Relaxed surfaces of BiGeTe3 (P-31m)

Miller indices refer to the conventional cell with roughly a = 7.4 Å, c = 7.6 Å. A slab's termination, or an adsorbate's site, needn't be the most stable one. Unless it was free, the lattice is the bulk crystal's, which may come from another functional.

A (0001) slab (4 Bi, 4 Ge and 12 Te atoms), relaxed in r2SCAN:
20
Lattice="7.4042 0 0 -3.7021 6.4122 0 0 0 26.0386" pbc="T T F"
Te 4.94 0 7.229
Te 1.232 2.134 7.229
Te -2.47 4.278 7.229
Ge 0 0 8.034
Bi 3.702 2.137 9.231
Bi 0 4.275 9.231
Ge 0 0 10.445
Te 2.468 0 11.243
Te -1.234 2.138 11.243
Te 2.468 4.275 11.243
Te 4.936 0 14.796
Te 1.234 2.138 14.796
Te -2.468 4.275 14.796
Ge 0 0 15.593
Bi 3.702 2.137 16.808
Bi 0 4.275 16.808
Ge 0 0 18.005
Te 2.464 0 18.809
Te -1.232 2.134 18.809
Te 2.47 4.278 18.809
